Relaxed crystal structures

CdV2O4 (Fd-3m), relaxed in r2SCAN:
{"group": "Fd-3m", "origin": 2, "cell": {"a": 8.685}, "sites": [["Cd", "8a", 0.125, 0.125, 0.125], ["V", "16d", 0.5, 0.5, 0.5], ["O", "32e", 0.2673, 0.2673, 0.2673]]}
